Relaxed crystal structures

Ba6Mg23 (Fm-3m), relaxed in r2SCAN+rVV10:
{"group": "Fm-3m", "cell": {"a": 15.159}, "sites": [["Ba", "24e", 0.2896, 0, 0], ["Mg", "4a", 0, 0, 0], ["Mg", "24d", 0, 0.25, 0.25], ["Mg", "32f", 0.1231, 0.1231, 0.1231], ["Mg", "32f", 0.3225, 0.3225, 0.3225]]}

Zr6Co23 (Fm-3m), relaxed in r2SCAN+rVV10:
{"group": "Fm-3m", "cell": {"a": 11.442}, "sites": [["Zr", "24e", 0.2887, 0, 0], ["Co", "4a", 0, 0, 0], ["Co", "24d", 0, 0.25, 0.25], ["Co", "32f", 0.122, 0.122, 0.122], ["Co", "32f", 0.326, 0.326, 0.326]]}

Gd6Zn23 (Fm-3m), relaxed in r2SCAN+rVV10:
{"group": "Fm-3m", "cell": {"a": 12.559}, "sites": [["Gd", "24e", 0.2917, 0, 0], ["Zn", "4a", 0, 0, 0], ["Zn", "24d", 0, 0.25, 0.25], ["Zn", "32f", 0.1236, 0.1236, 0.1236], ["Zn", "32f", 0.3269, 0.3269, 0.3269]]}

Mg2Zn11 (Pm-3), relaxed in r2SCAN+rVV10:
{"group": "Pm-3", "cell": {"a": 8.36}, "sites": [["Mg", "6f", 0.3015, 0, 0.5], ["Zn", "1b", 0.5, 0.5, 0.5], ["Zn", "6e", 0.2298, 0, 0], ["Zn", "6g", 0.1613, 0.5, 0], ["Zn", "8i", 0.2183, 0.2183, 0.2183], ["Zn", "12k", 0.5, 0.2366, 0.3422]]}

Gd6Zn23 (Fm-3m), relaxed in PBEsol:
{"group": "Fm-3m", "cell": {"a": 12.524}, "sites": [["Gd", "24e", 0.2919, 0, 0], ["Zn", "4a", 0, 0, 0], ["Zn", "24d", 0, 0.25, 0.25], ["Zn", "32f", 0.1229, 0.1229, 0.1229], ["Zn", "32f", 0.3273, 0.3273, 0.3273]]}

Lu6Fe23 (Fm-3m), relaxed in r2SCAN+rVV10:
{"group": "Fm-3m", "cell": {"a": 11.884}, "sites": [["Lu", "24e", 0.2919, 0, 0], ["Fe", "4a", 0, 0, 0], ["Fe", "24d", 0, 0.25, 0.25], ["Fe", "32f", 0.1215, 0.1215, 0.1215], ["Fe", "32f", 0.3254, 0.3254, 0.3254]]}

Hf6Co23 (Fm-3m), relaxed in r2SCAN+rVV10:
{"group": "Fm-3m", "cell": {"a": 11.372}, "sites": [["Hf", "24e", 0.2905, 0, 0], ["Co", "4a", 0, 0, 0], ["Co", "24d", 0, 0.25, 0.25], ["Co", "32f", 0.1217, 0.1217, 0.1217], ["Co", "32f", 0.3265, 0.3265, 0.3265]]}

Ca6Zn23 (Fm-3m), relaxed in r2SCAN+rVV10:
{"group": "Fm-3m", "cell": {"a": 12.629}, "sites": [["Ca", "24e", 0.2908, 0, 0], ["Zn", "4a", 0, 0, 0], ["Zn", "24d", 0, 0.25, 0.25], ["Zn", "32f", 0.1233, 0.1233, 0.1233], ["Zn", "32f", 0.3252, 0.3252, 0.3252]]}

Zr6Ni23 (Fm-3m), relaxed in r2SCAN+rVV10:
{"group": "Fm-3m", "cell": {"a": 11.338}, "sites": [["Zr", "24e", 0.2862, 0, 0], ["Ni", "4a", 0, 0, 0], ["Ni", "24d", 0, 0.25, 0.25], ["Ni", "32f", 0.1205, 0.1205, 0.1205], ["Ni", "32f", 0.3283, 0.3283, 0.3283]]}
